Relaxed point defects in SnSi3Cd8O16 (C222)

Each is one defect in a periodic cell, named by the atoms that it adds and removes. Nearby atoms may have rearranged, and its site needn't be the most stable one. Unless it was free, the lattice is the bulk crystal's, which may come from another functional.

One interstitial Cd atom (Cd25O48Si9Sn3, charge +1, atomic moments summing to 0.7 μB), loosely relaxed in r2SCAN:
85
Lattice="0 0 10.0088 -9.2035 -5.9397 0 9.2035 -5.9397 0" pbc="T T T"
Cd 3.062 -2.084 0.027
Sn 0.035 -0.023 0.169
Cd -3.765 -9.125 0.721
Cd 1.596 -8.809 0.694
Cd -1.779 -3.016 0.863
O -4.322 -6.971 1.021
O 2.055 -6.753 1.278
O -2.071 -5.13 1.281
O 4.238 -4.869 1.338
O 1.04 -10.799 1.403
O -1.947 -10.159 1.389
O -0.556 -8.049 1.381
O -5.5 -3.801 1.388
O -1.017 -1.076 1.421
O 5.445 -7.965 1.466
O 0.612 -3.832 1.494
O 1.996 -1.684 1.83
Cd -0.003 -5.952 1.898
Cd 6.17 -6.021 2.087
Cd -6.119 -5.741 2.075
Si -1.357 -9.013 2.434
Si 4.574 -8.897 2.494
Si 1.368 -2.939 2.66
O -2.605 -8.229 3.155
Cd -3.076 -6.045 3.168
Cd 3.055 -5.922 3.253
Cd 0.018 -0.076 3.367
O -3.679 -3.881 3.459
O 2.474 -3.788 3.525
O -0.496 -9.72 3.636
O 3.637 -8.069 3.554
O 0.389 -2.287 3.81
O 0.972 -6.838 3.942
O -1.006 -5.163 3.939
O -5.163 -6.82 3.99
O 5.203 -5.124 4.045
O 7.094 -6.894 4.094
O -7.118 -5.077 4.052
Cd 4.583 -3.017 4.234
Cd 1.565 -8.907 4.391
Cd -1.638 -3.09 4.366
Si -0.01 -5.995 4.935
Si -6.138 -5.977 5.002
Si 6.139 -5.997 5.073
Cd -1.458 -9.023 5.61
Cd 4.563 -8.91 5.611
Cd 1.552 -3.021 5.756
O -0.966 -6.894 5.913
O -7.115 -6.824 6.01
O -5.158 -5.082 5.956
O 0.92 -5.121 5.965
O 5.163 -6.843 6.069
O 7.139 -5.161 6.063
O -3.485 -8.213 6.199
O 2.497 -8.077 6.449
O -2.562 -3.772 6.359
O 0.59 -9.813 6.549
O 3.656 -3.804 6.463
Cd -3.088 -6.013 6.639
Cd 3.075 -5.931 6.758
Cd 0.004 -0.101 6.831
O -0.436 -2.3 6.915
Si -4.452 -8.895 7.341
Si 1.562 -8.907 7.509
Si -1.713 -3.089 7.58
Cd -0.038 -6.037 7.919
Cd -6.14 -5.768 7.935
Cd 6.139 -5.975 8.108
O -5.101 -7.675 8.204
O 5.531 -3.857 8.482
O 2.433 -9.76 8.605
O 0.705 -7.971 8.55
O -2.053 -7.037 8.591
O -4.101 -4.881 8.597
O -1.138 -4.245 8.624
O -2.526 -2.133 8.632
O -0.999 -11.091 8.733
O 4.078 -6.766 8.736
O 1.893 -4.887 8.657
O 1.277 -1.024 8.995
Cd -1.274 -8.974 9.119
Cd 0.708 -3.178 9.205
Cd 4.528 -8.829 9.31
Sn -3.084 -5.96 9.843
Sn 3.065 -5.68 10.006

One interstitial Si atom (Cd24O48Si10Sn3, charge +4), loosely relaxed in r2SCAN:
85
Lattice="0 0 10.0088 -9.2035 -5.9397 0 9.2035 -5.9397 0" pbc="T T T"
Sn -9.069 -5.982 0.08
Cd -4.084 -9.077 0.345
Cd -1.972 -3.164 0.357
O 3.455 -4.493 0.923
Cd 1.578 -9.008 1.071
O -0.526 -1.657 1.13
O -4.221 -7.078 1.23
O -1.964 -5.136 1.243
O -0.626 -8.245 1.324
O 5.489 -7.997 1.497
O 2.044 -6.84 1.516
O -5.485 -3.883 1.488
O 1.031 -11.136 1.589
O -2.405 -10.065 1.573
O 2.159 -2.08 1.552
O 0.834 -4.012 1.668
Si 2.484 -3.696 1.917
Cd -0.102 -6.154 1.992
Cd -6.044 -5.963 2.028
Si 0.574 -2.403 2.05
Cd 6.114 -6.06 2.075
Si -1.511 -9.018 2.488
Si -4.582 -3.008 2.549
Cd -3.053 -5.964 3.243
O -2.471 -8.057 3.404
Cd 3.078 -6.096 3.533
O -3.601 -3.877 3.519
O 2.825 -3.878 3.461
O -0.53 -9.672 3.64
O 3.69 -8.147 3.636
O 0.365 -2.092 3.59
Cd 0.017 -11.753 3.704
O -0.935 -5.078 3.921
O 0.947 -6.871 4.013
O -5.22 -6.778 3.991
O 7.127 -6.819 4.001
O 5.201 -5.113 3.989
O -7.108 -4.976 4.148
Cd -4.442 -8.876 4.312
Cd -1.631 -3.022 4.418
Cd 1.582 -8.867 4.54
Si 0.024 -5.896 4.956
Si 6.179 -5.936 5.025
Si -6.132 -5.929 5.059
Cd 1.6 -2.933 5.385
Cd -1.511 -8.834 5.642
Cd -4.57 -2.98 5.711
O 1.052 -4.986 5.838
O -7.138 -6.82 5.994
O 5.195 -6.791 6.021
O -0.911 -6.726 6.012
O 7.18 -5.054 5.978
O -5.166 -5.081 6.072
O -3.572 -8.006 6.306
O -2.471 -3.787 6.41
O 3.667 -3.747 6.391
O -0.542 -2.047 6.497
O 2.527 -8.148 6.552
Cd -3.043 -5.901 6.712
Cd 3.106 -5.893 6.696
Cd -0.002 -11.788 6.876
O 0.283 -9.471 7.109
Si -4.514 -8.845 7.361
Si -1.545 -2.911 7.456
Si 1.605 -8.747 7.775
Cd -0.096 -5.836 7.945
Cd 6.065 -5.956 8.059
Cd -6.014 -5.828 8.086
O 5.649 -3.825 8.34
O -5.335 -7.928 8.447
O 1.925 -4.922 8.482
O -0.664 -3.804 8.521
Cd 1.634 -2.857 8.479
O -2.515 -2.069 8.487
O -1.956 -6.991 8.655
O -4.011 -4.927 8.746
O 1.224 -0.796 8.685
O 2.366 -9.777 8.805
O 1.156 -7.544 8.838
O 4.125 -6.818 8.833
Cd -1.249 -8.974 9.004
O 7.987 -5.185 8.993
Cd 4.474 -8.896 9.326
Sn 2.605 -6.143 9.812
Sn -3.085 -6.116 9.979

One interstitial Sn atom (Cd24O48Si9Sn4, charge +4), loosely relaxed in r2SCAN:
85
Lattice="0 0 10.0088 -9.2035 -5.9397 0 9.2035 -5.9397 0" pbc="T T T"
Sn -3.122 -5.678 0.016
Sn 2.67 -5.663 0.302
Cd -4.67 -8.76 0.703
Cd 1.624 -8.845 0.908
Cd -0.901 -3.179 0.862
O -0.357 -1.109 0.858
O -4.08 -6.774 1.316
O -5.203 -3.607 1.278
O 1.262 -10.876 1.449
O -1.929 -4.959 1.382
O 4.126 -4.903 1.434
O -0.806 -8.407 1.482
O 5.991 -7.765 1.455
O 1.14 -4.27 1.462
O 2.462 -2.057 1.47
O 1.834 -6.873 1.574
O 6.855 -4.573 1.755
Cd -5.981 -5.807 1.953
Cd -0.24 -6.273 2.055
Si 4.878 -8.706 2.351
Sn 5.555 -5.953 2.439
Si 1.643 -3.051 2.482
Si -1.581 -9.295 2.627
Cd -0.034 -0.195 2.992
O 4.154 -7.409 3.086
Cd -3.073 -6.014 3.307
O 0.356 -2.363 3.255
O -2.559 -8.337 3.535
O -3.648 -3.678 3.519
Cd 2.649 -5.87 3.596
O -0.592 -10.043 3.706
O 2.533 -3.692 3.716
O 6.903 -6.759 3.938
O -6.725 -4.747 3.909
O -5.105 -6.756 3.953
O -1.028 -5.243 4.011
O 0.868 -7.017 4.216
O 5.104 -4.982 4.153
Cd -1.569 -3.048 4.338
Cd -4.673 -8.824 4.506
Cd 1.287 -9.094 4.591
Si -6.094 -5.863 4.903
Si -0.108 -6.034 5.11
Si 6.03 -5.978 5.104
O -7.257 -6.735 5.64
Cd -1.691 -8.946 5.722
Cd -4.611 -3.054 5.653
Cd 1.46 -2.942 5.687
O 4.945 -6.855 5.942
O -5.162 -5.141 6.045
O 0.884 -5.074 5.999
O -1.041 -6.86 6.146
O 6.967 -5.152 6.134
O -2.542 -3.84 6.379
O -0.648 -2.139 6.378
O -3.715 -8.069 6.506
O 0.373 -9.666 6.609
Cd 9.098 -5.936 6.627
O 3.662 -3.939 6.701
O 2.595 -8.276 6.839
Cd -3.08 -5.948 6.785
Cd 2.77 -6.031 6.964
Si -1.683 -2.901 7.421
Si -4.62 -8.872 7.616
Si 1.366 -8.945 7.707
Cd 5.538 -5.714 7.842
Cd -6.053 -5.909 7.902
Cd -0.169 -5.834 8.146
O -2.732 -1.894 8.207
O 1.152 -0.88 8.346
O -5.493 -7.918 8.617
O -0.901 -3.73 8.605
O 0.639 -7.887 8.717
O -4.218 -4.811 8.677
O 5.524 -3.726 8.731
O 1.941 -10.085 8.794
O -2.104 -6.784 8.787
O 1.788 -4.877 8.766
O -1.056 -10.9 8.894
Cd 4.414 -8.739 9.096
O 3.91 -6.667 9.095
Cd 1.586 -2.785 9.171
Cd -1.522 -8.814 9.318
Sn -8.614 -5.614 9.765
Cd 6.989 -6.549 9.889

One interstitial Sn atom (Cd24O48Si9Sn4, charge +2), loosely relaxed in r2SCAN:
85
Lattice="0 0 10.0088 -9.2035 -5.9397 0 9.2035 -5.9397 0" pbc="T T T"
Sn -3.067 -9.705 0.001
Sn -3.066 -6.283 -0.001
Sn 9.124 -5.929 0.199
Cd -1.596 -3.123 0.678
O 4.576 -4.932 0.836
Cd 1.73 -8.806 0.863
Cd 3.791 -2.722 0.942
O 2.157 -6.674 1.301
O -2.034 -5.188 1.252
O 1.87 -1.684 1.338
O 0.956 -10.768 1.419
O 5.504 -8.12 1.385
O -4.321 -6.866 1.385
O 0.536 -3.846 1.368
O -1.017 -1.135 1.446
O -0.561 -8.109 1.481
O -5.527 -3.862 1.485
O -2.051 -10.213 1.801
Cd 0.012 -5.952 1.877
Cd 6.156 -6.21 2.097
Cd -6.236 -5.813 2.091
Si 1.356 -2.873 2.385
Si -4.591 -2.987 2.501
Si -1.358 -8.98 2.64
O 2.73 -3.639 2.915
Cd -3.075 -5.97 3.237
Cd 3.077 -5.846 3.229
Cd -0.008 -11.866 3.389
O -2.472 -8.112 3.48
O 3.698 -7.992 3.492
O -3.659 -3.837 3.548
O 0.565 -2.244 3.668
O -0.409 -9.643 3.809
O 1.014 -6.738 3.909
O -0.979 -5.08 3.937
O -5.244 -6.805 4.049
O 5.169 -5.076 3.988
O 7.133 -6.831 4.072
O -7.127 -5.025 4.126
Cd -4.563 -8.876 4.277
Cd 1.644 -8.814 4.312
Cd -1.568 -3.016 4.385
Si 0.011 -5.923 4.919
Si 6.136 -5.928 5.005
Si -6.145 -5.922 5.09
Cd -4.566 -3.015 5.621
Cd -1.572 -8.877 5.73
Cd 1.427 -2.874 5.694
O 5.139 -6.829 5.938
O 0.991 -5.026 5.885
O -0.89 -6.806 5.959
O 7.105 -5.077 6.022
O -7.146 -6.739 6.101
O -5.154 -5.079 6.07
O 3.479 -3.703 6.201
O 2.505 -8.185 6.342
O -3.662 -8.113 6.527
O -2.474 -3.837 6.457
O -0.626 -2.054 6.519
Cd 3.077 -5.926 6.621
Cd -0.006 -11.787 6.78
Cd -3.061 -5.97 6.771
O 0.34 -9.58 7.099
Si 4.428 -3.04 7.369
Si -1.544 -2.988 7.507
Si 1.716 -8.816 7.624
Cd 6.117 -6.209 7.914
Cd 0.102 -5.815 7.919
Cd -6.144 -5.953 8.133
O 5.12 -4.273 8.21
O -5.574 -8.108 8.528
O -0.611 -3.865 8.525
O 2.536 -9.789 8.641
O 4.086 -7.072 8.564
O -1.815 -6.868 8.62
O 2.11 -4.829 8.591
O -2.437 -2.182 8.622
O 1.202 -7.627 8.672
O 0.912 -0.735 8.71
O -4.097 -5.186 8.755
Cd -0.724 -8.665 9.059
Cd 1.334 -2.868 9.146
O -1.507 -10.875 9.174
Cd -4.54 -3.122 9.33
Sn 3.148 -5.927 9.812

One interstitial Sn atom (Cd24O48Si9Sn4, charge +3, atomic moments summing to 0.8 μB), loosely relaxed in r2SCAN:
85
Lattice="0 0 10.0088 -9.2035 -5.9397 0 9.2035 -5.9397 0" pbc="T T T"
Sn -3.067 -9.839 0.002
Sn -3.066 -6.23 0.001
Sn -0.014 -0.047 0.222
Cd -1.615 -3.099 0.695
O 4.537 -4.942 0.778
Cd 3.712 -2.764 0.846
Cd 1.781 -8.836 0.919
O -4.256 -7.024 1.337
O 2.139 -6.694 1.316
O -2.058 -5.163 1.28
O 0.516 -3.833 1.347
O 1.831 -1.661 1.322
O 0.96 -10.766 1.431
O 5.48 -8.104 1.375
O -0.595 -8.089 1.481
O -5.473 -3.93 1.481
O -1.046 -1.104 1.467
O -2.176 -10.118 1.82
Cd -0.001 -5.935 1.892
Cd 6.139 -6.209 2.12
Cd -6.205 -5.858 2.095
Si 1.34 -2.868 2.373
Si -4.585 -2.999 2.496
Si -1.39 -8.925 2.662
O 2.727 -3.636 2.867
Cd 3.062 -5.85 3.241
Cd -3.073 -5.946 3.259
Cd -0.003 -11.863 3.41
O -2.458 -8.053 3.544
O 3.669 -8.013 3.463
O -3.638 -3.816 3.555
O 0.567 -2.245 3.666
O -0.447 -9.649 3.792
O 1.001 -6.751 3.912
O -0.969 -5.069 3.948
O -5.251 -6.783 4.019
O 5.171 -5.067 3.973
O 7.143 -6.813 4.084
O -7.152 -5.027 4.13
Cd -4.566 -8.86 4.249
Cd 1.623 -8.823 4.323
Cd -1.557 -3.002 4.396
Si 0.019 -5.917 4.926
Si 6.136 -5.91 5.005
Si -6.153 -5.917 5.082
Cd -4.576 -3.003 5.611
Cd 1.447 -2.884 5.685
Cd -1.569 -8.861 5.759
O 5.13 -6.813 5.926
O 1.017 -5.027 5.879
O -0.881 -6.785 5.989
O 7.102 -5.067 6.036
O -7.133 -6.753 6.097
O -5.165 -5.068 6.06
O 3.518 -3.711 6.217
O 2.502 -8.186 6.343
O -3.676 -8.053 6.466
O -2.495 -3.817 6.452
O -0.598 -2.074 6.547
Cd 3.072 -5.924 6.599
Cd 0.007 -11.791 6.767
Cd -3.062 -5.946 6.751
O 0.343 -9.578 7.141
Si 4.46 -2.986 7.347
Si -1.549 -3 7.512
Si 1.73 -8.81 7.636
Cd 6.134 -6.209 7.89
Cd 0.07 -5.859 7.915
Cd -6.132 -5.935 8.117
O 5.245 -4.177 8.191
O -5.539 -8.089 8.528
O 4.115 -7.042 8.542
O -0.663 -3.932 8.528
O 2.108 -4.827 8.578
O -2.413 -2.166 8.633
O 2.555 -9.774 8.661
O 1.238 -7.604 8.687
O -1.88 -7.025 8.672
O -4.074 -5.163 8.731
O 0.931 -0.754 8.693
Cd 1.286 -2.896 9.088
O -1.469 -10.885 9.232
Cd -0.643 -8.707 9.159
Cd -4.521 -3.098 9.314
Sn 3.084 -5.986 9.788

O in place of one Cd atom (Cd23O49Si9Sn3, charge -2), loosely relaxed in r2SCAN:
84
Lattice="0 0 10.0088 -9.2035 -5.9397 0 9.2035 -5.9397 0" pbc="T T T"
Sn -2.881 -6.409 0.14
Cd 4.594 -3.33 0.579
Cd -1.569 -3.082 0.759
O 1.068 -9.684 0.989
O 1.049 -11.166 1.144
O 3.98 -5.343 1.137
O -4.193 -7.25 1.298
O 1.74 -7.01 1.421
O -2.151 -5.08 1.383
O 2.246 -2.075 1.353
O -1.085 -1.002 1.416
O 5.603 -8.16 1.465
O -1.29 -7.742 1.475
O 0.513 -3.875 1.492
O -2.634 -9.921 1.644
O -5.212 -4.152 1.612
Cd -6.096 -6.089 1.852
Cd 6.017 -6.065 1.965
Cd -0.096 -5.921 2.027
Si 1.442 -2.952 2.472
Si -1.795 -8.88 2.556
Si -4.472 -3.065 2.56
Cd 1.543 -8.818 3.049
Cd -0.039 -11.797 3.236
Cd 3.009 -5.928 3.161
Cd -3.129 -5.926 3.345
O -0.614 -9.632 3.415
O 3.702 -8.059 3.416
O 2.468 -3.785 3.451
O 0.563 -2.076 3.555
O -2.632 -8.079 3.738
O -3.543 -3.757 3.731
O -5.28 -6.782 3.948
O -7.137 -4.945 3.937
O 0.89 -6.788 4.012
O 7.066 -6.757 4.014
O 5.092 -5.071 4.062
O -0.985 -4.972 4.059
Cd 4.532 -2.942 4.341
Cd -1.522 -2.882 4.459
Si -6.176 -5.811 4.929
Si 0.002 -5.866 5.011
Si 6.146 -5.862 5.03
Cd 1.533 -2.845 5.591
Cd -1.47 -8.783 5.734
Cd 4.555 -8.83 5.687
O -5.098 -5.052 5.905
O 7.159 -4.966 5.946
O -7.157 -6.646 5.951
O 0.983 -4.974 5.97
O -0.992 -6.651 6.054
O 5.263 -6.735 6.098
O 2.62 -7.927 6.327
O 3.572 -3.683 6.346
O -0.509 -2.078 6.414
O -3.633 -8.003 6.562
O 0.473 -9.476 6.738
Cd 3.101 -5.832 6.704
Cd 0.021 -11.673 6.754
O -2.588 -3.578 6.821
Cd -3.044 -5.839 6.888
Si 1.76 -8.755 7.432
Si 4.543 -2.95 7.473
Si -1.387 -2.792 7.609
Cd -6.118 -5.986 8.007
Cd 0.063 -5.825 8.01
Cd 6.046 -5.939 8.141
O 2.641 -9.844 8.25
O -5.557 -8.011 8.521
O 5.22 -4.02 8.482
O 1.273 -7.66 8.598
O -0.552 -3.789 8.613
O 1.048 -0.962 8.618
O 2.132 -5.036 8.705
O -1.837 -1.646 8.719
O -1.127 -10.75 8.79
O 4.25 -7.232 8.833
O -1.674 -7.049 8.76
O -4.003 -5.326 8.894
Cd 1.628 -3.002 9.323
Cd -4.77 -3.362 9.516
Cd -0.479 -8.794 9.591
Sn 2.811 -6.449 9.907
Sn -0.257 -0.235 9.855

O in place of one Cd atom (Cd23O49Si9Sn3, charge -4), loosely relaxed in r2SCAN:
84
Lattice="0 0 10.0088 -9.2035 -5.9397 0 9.2035 -5.9397 0" pbc="T T T"
Sn -3.242 -5.993 0.022
O 1.003 -5.721 0.11
Cd 4.093 -2.972 0.307
Cd 1.164 -8.7 0.522
Cd -1.77 -2.976 0.677
O 2.889 -7.583 1.088
O 1.08 -10.835 1.192
O -4.295 -7.093 1.246
O 4.117 -5.008 1.249
O -2.225 -9.88 1.347
O -1.061 -0.922 1.303
O -2.214 -5.051 1.391
O 2.174 -1.962 1.443
O -0.665 -7.884 1.544
O 5.58 -8.021 1.608
O -5.119 -4.138 1.585
O 0.232 -3.583 1.661
Cd 6.111 -5.894 1.84
Cd -6.195 -5.951 1.94
Cd -0.125 -5.781 1.926
Si -1.547 -8.897 2.451
Si -4.504 -3.037 2.607
Si 1.376 -2.855 2.55
Cd 3.118 -6.018 3.086
Cd -0.066 -11.823 3.198
Cd -3.134 -5.951 3.295
O -2.602 -8.111 3.431
O 2.412 -3.824 3.384
O -0.585 -9.7 3.53
O 3.682 -8.165 3.625
O -3.533 -3.801 3.71
O 0.624 -1.996 3.739
O 1.087 -6.75 3.886
O -7.171 -5.067 3.941
O 5.189 -5.084 3.91
O -5.245 -6.787 4.001
O 7.085 -6.84 3.988
O -0.872 -5.047 4.071
Cd 4.547 -2.971 4.165
Cd 1.553 -8.879 4.347
Cd -1.502 -2.975 4.422
Si 6.115 -5.949 4.946
Si -6.215 -5.899 4.978
Si 0.153 -5.943 4.991
Cd -1.5 -8.949 5.583
Cd 1.577 -2.946 5.699
Cd 4.546 -8.886 5.755
O -0.764 -6.928 5.875
O 5.118 -6.768 5.947
O 7.087 -5.095 5.939
O 1.114 -5.039 5.946
O -7.151 -6.783 5.99
O -5.323 -4.984 5.963
O -3.453 -7.972 6.245
O 0.583 -9.864 6.332
O 3.766 -3.644 6.253
O 2.365 -8.026 6.465
O -2.609 -3.801 6.479
O -0.616 -2.216 6.534
Cd 3.035 -5.818 6.814
Cd -0.036 -0.084 6.769
Cd -2.588 -5.969 6.902
Si -4.431 -8.782 7.302
Si 1.417 -8.963 7.442
Si -1.664 -2.992 7.558
Cd -6.11 -5.895 7.984
Cd 6.053 -5.933 8.024
O -5.095 -7.727 8.342
O 5.644 -3.824 8.28
O 2.339 -9.869 8.464
O 0.413 -8.228 8.471
O 4.045 -6.885 8.582
O -0.975 -4.002 8.615
O -2.473 -1.98 8.552
O -1.016 -11.092 8.675
O 2.92 -4.309 8.742
O 1.13 -1.231 8.732
O -2.156 -6.986 8.791
O -4.161 -4.822 8.776
Cd -1.605 -9.002 9.217
Cd 1.006 -3.524 9.341
Cd 4.264 -8.869 9.547
Sn 2.932 -5.946 9.935
Sn 0.117 -0.135 9.976

O in place of one Cd atom (Cd23O49Si9Sn3, charge -1, atomic moments summing to 0.9 μB), loosely relaxed in r2SCAN:
84
Lattice="0 0 10.0088 -9.2035 -5.9397 0 9.2035 -5.9397 0" pbc="T T T"
Sn -2.907 -6.401 0.148
Cd 4.652 -3.376 0.547
Cd -1.52 -3.127 0.847
O 1.008 -9.759 0.928
O 1.072 -11.099 0.985
O 3.985 -5.354 1.13
O -4.191 -7.305 1.299
O -1.252 -7.789 1.373
O -2.145 -5.123 1.422
O 2.136 -1.973 1.368
O -1.037 -0.987 1.447
O 5.636 -8.214 1.469
O 1.782 -7.082 1.471
O 0.552 -3.915 1.513
O -2.582 -9.98 1.59
O -5.31 -4.101 1.64
Cd -6.03 -6.105 1.896
Cd 6.009 -6.099 1.966
Cd -0.07 -5.975 2.021
Si -1.733 -8.922 2.475
Si 1.436 -2.938 2.487
Si -4.465 -3.076 2.583
O -0.484 -9.663 3.245
Cd 1.623 -8.794 3.184
Cd 3.02 -5.888 3.168
Cd 9.145 -5.91 3.302
Cd -3.066 -5.959 3.398
O 2.521 -3.73 3.43
O 3.765 -8.021 3.457
O 0.531 -2.114 3.592
O -2.543 -8.138 3.686
O -3.554 -3.8 3.741
O -7.135 -4.969 3.917
O -5.223 -6.754 3.985
O 0.921 -6.78 4.035
O 7.05 -6.796 4.007
O 5.108 -5.069 4.026
O -0.967 -4.984 4.047
Cd -4.633 -8.877 4.319
Cd -1.541 -2.914 4.508
Si -6.165 -5.802 4.945
Si 0.012 -5.862 5.02
Si 6.152 -5.858 5.004
Cd 1.543 -2.839 5.61
Cd -1.503 -8.754 5.749
Cd 4.553 -8.803 5.702
O -7.165 -6.641 5.942
O 7.202 -4.948 5.863
O -5.144 -5.008 5.95
O 0.98 -4.958 5.981
O 5.266 -6.703 6.094
O -0.989 -6.642 6.056
O 3.584 -3.691 6.335
O 2.6 -7.937 6.369
O -0.517 -2.072 6.445
O -3.649 -7.969 6.51
Cd 0.027 -11.661 6.723
Cd 3.08 -5.828 6.706
O 0.431 -9.451 6.807
O -2.601 -3.568 6.848
Cd -3.062 -5.82 6.913
Si -4.66 -8.859 7.442
Si 1.737 -8.743 7.488
Si -1.394 -2.79 7.632
Cd -6.136 -5.952 8.02
Cd 0.06 -5.786 8.019
Cd 5.983 -5.931 8.124
O 2.588 -9.825 8.351
O 5.28 -3.955 8.449
O -5.558 -7.99 8.495
O 1.223 -7.642 8.642
O 1.044 -0.958 8.612
O -1.187 -10.788 8.747
O -1.746 -6.982 8.698
O 2.13 -5.021 8.722
O -0.565 -3.766 8.66
O -1.861 -1.636 8.745
O 4.224 -7.218 8.83
O -4.044 -5.301 8.931
Cd 1.666 -2.985 9.341
Cd -0.661 -8.797 9.392
Cd -4.74 -3.328 9.529
Sn -0.379 -0.334 9.763
Sn 2.778 -6.45 9.923

O in place of one Cd atom (Cd23O49Si9Sn3, charge -3, atomic moments summing to 0.9 μB), loosely relaxed in r2SCAN:
84
Lattice="0 0 10.0088 -9.2035 -5.9397 0 9.2035 -5.9397 0" pbc="T T T"
Sn -3.231 -5.988 0.012
O 1.05 -5.667 0.026
Cd 4.135 -2.946 0.367
Cd 1.153 -8.806 0.498
Cd -1.805 -2.968 0.687
O 2.759 -7.543 1.096
O 1.077 -10.888 1.201
O -2.207 -9.851 1.337
O -4.276 -7.055 1.27
O 4.128 -4.995 1.263
O -1.068 -0.949 1.309
O -2.195 -5.038 1.373
O 2.192 -1.977 1.437
O -0.631 -7.861 1.529
O 5.518 -7.975 1.57
O -5.159 -4.1 1.563
O 0.28 -3.625 1.64
Cd -6.186 -5.949 1.949
Cd 6.141 -5.87 1.862
Cd -0.12 -5.783 1.927
Si -1.525 -8.87 2.444
Si -4.525 -3.011 2.591
Si 1.398 -2.864 2.554
Cd 3.13 -5.988 3.142
Cd -0.053 -11.822 3.207
Cd -3.134 -5.935 3.286
O -2.577 -8.09 3.431
O 2.435 -3.816 3.401
O -0.563 -9.687 3.512
O 3.667 -8.143 3.612
O -3.536 -3.775 3.675
O 0.619 -2.007 3.721
O 1.079 -6.735 3.874
O -7.16 -5.066 3.943
O 5.194 -5.062 3.919
O -5.235 -6.79 4.007
O 7.088 -6.824 3.981
O -0.872 -5.033 4.053
Cd 4.572 -2.955 4.218
Cd 1.554 -8.873 4.336
Cd -1.505 -2.966 4.428
Si 6.118 -5.94 4.947
Si -6.207 -5.9 4.982
Si 0.142 -5.933 4.982
Cd -1.487 -8.948 5.568
Cd 4.558 -8.898 5.738
Cd 1.569 -2.948 5.697
O -0.779 -6.921 5.862
O 5.117 -6.775 5.932
O 1.112 -5.042 5.942
O -7.145 -6.787 5.993
O 7.081 -5.089 5.952
O -5.31 -4.991 5.968
O 0.577 -9.866 6.332
O -3.458 -8.017 6.284
O 3.74 -3.675 6.309
O 2.374 -8.045 6.462
O -2.598 -3.813 6.476
O -0.614 -2.215 6.535
Cd -0.031 -0.085 6.75
Cd 3.027 -5.865 6.758
Cd -2.598 -5.982 6.891
Si -4.448 -8.804 7.341
Si 1.413 -8.968 7.439
Si -1.657 -3.001 7.557
Cd -6.104 -5.905 7.981
Cd 6.083 -5.949 7.999
O -5.123 -7.753 8.382
O 5.572 -3.869 8.351
O 2.326 -9.879 8.471
O 0.418 -8.218 8.471
O 4.053 -6.886 8.558
O -0.964 -4.005 8.624
O -2.472 -1.994 8.554
O -1.005 -11.094 8.669
O 1.118 -1.255 8.735
O -2.165 -7.002 8.784
O -4.161 -4.831 8.763
O 2.83 -4.315 8.785
Cd -1.619 -9.014 9.192
Cd 0.976 -3.443 9.377
Cd 4.255 -8.885 9.524
Sn 3.021 -5.969 9.947
Sn 0.099 -0.162 9.976

O in place of one Cd atom (Cd23O49Si9Sn3, charge +1, atomic moments summing to 0.9 μB), loosely relaxed in r2SCAN:
84
Lattice="0 0 10.0088 -9.2035 -5.9397 0 9.2035 -5.9397 0" pbc="T T T"
Sn 0.147 -11.553 0.046
Sn 2.931 -6.296 0.058
Sn -3.058 -5.952 0.084
O 1.551 -8.926 0.281
Cd 4.565 -3.15 0.696
Cd -1.501 -2.786 0.701
O 1.208 -10.053 1.125
O 1.874 -7.804 1.136
O -4.082 -7.047 1.319
O -2.057 -4.832 1.318
O -1.046 -7.767 1.426
O 3.881 -5.258 1.393
O -5.084 -4.093 1.426
O -0.813 -0.678 1.395
O -2.555 -9.826 1.495
O 5.629 -7.974 1.496
O 0.729 -3.934 1.485
O 2.321 -1.976 1.48
Cd -6.01 -5.984 1.954
Cd -0.126 -5.874 1.964
Cd 6.139 -5.931 2.031
Si -1.665 -8.857 2.486
Si -4.466 -3.002 2.484
Si 1.531 -2.956 2.543
O 3.628 -8.079 3.35
Cd -3.073 -5.931 3.31
O -0.557 -9.719 3.354
Cd 9.16 -5.956 3.479
Cd 3.113 -5.902 3.483
O 2.555 -3.739 3.566
O 0.513 -2.179 3.576
O -2.548 -8.105 3.661
O -3.583 -3.755 3.659
O 0.971 -6.735 3.881
O -7.104 -5.127 3.885
Cd 1.538 -8.901 4.029
O -5.15 -6.813 4.006
O -0.99 -5.058 4.019
O 7.098 -6.797 4.07
O 5.176 -5.067 4.072
Cd -4.597 -8.893 4.469
Cd -1.534 -2.971 4.469
Si -6.142 -5.934 4.963
Si 0.009 -5.938 4.968
Si 6.136 -5.934 5.08
Cd -1.538 -8.909 5.631
Cd -4.592 -2.968 5.634
Cd 1.537 -2.969 5.655
O -7.105 -6.799 5.968
O -0.936 -6.827 5.96
O -5.185 -5.054 5.952
O 0.975 -5.077 5.973
O 5.189 -6.827 6.067
O 7.081 -5.045 6.071
O 0.559 -9.766 6.209
O 2.506 -8.055 6.206
O 3.6 -3.87 6.507
O -0.529 -2.078 6.502
O -3.682 -8.095 6.591
O -2.464 -3.781 6.597
Cd 0.011 -11.836 6.805
Cd 3.057 -5.989 6.814
Cd -3.065 -5.94 6.781
Si 1.538 -8.916 7.22
Si 4.546 -3.046 7.577
Si -1.473 -2.901 7.576
Cd -6.107 -6.043 7.983
Cd -0.021 -5.856 7.989
Cd 6.138 -5.943 8.142
O 2.392 -9.893 8.213
O 0.695 -7.944 8.231
O -5.586 -8.104 8.613
O 5.365 -3.986 8.645
O -0.549 -3.794 8.606
O -2.277 -1.953 8.649
O -1.014 -10.752 8.727
O 4.091 -7.083 8.729
O -1.946 -6.776 8.713
O -4.182 -5.128 8.719
O 1.117 -0.831 8.842
O 1.949 -5.135 8.864
Cd -1.335 -8.728 9.337
Cd -4.798 -3.174 9.325
Cd 1.533 -2.98 9.401
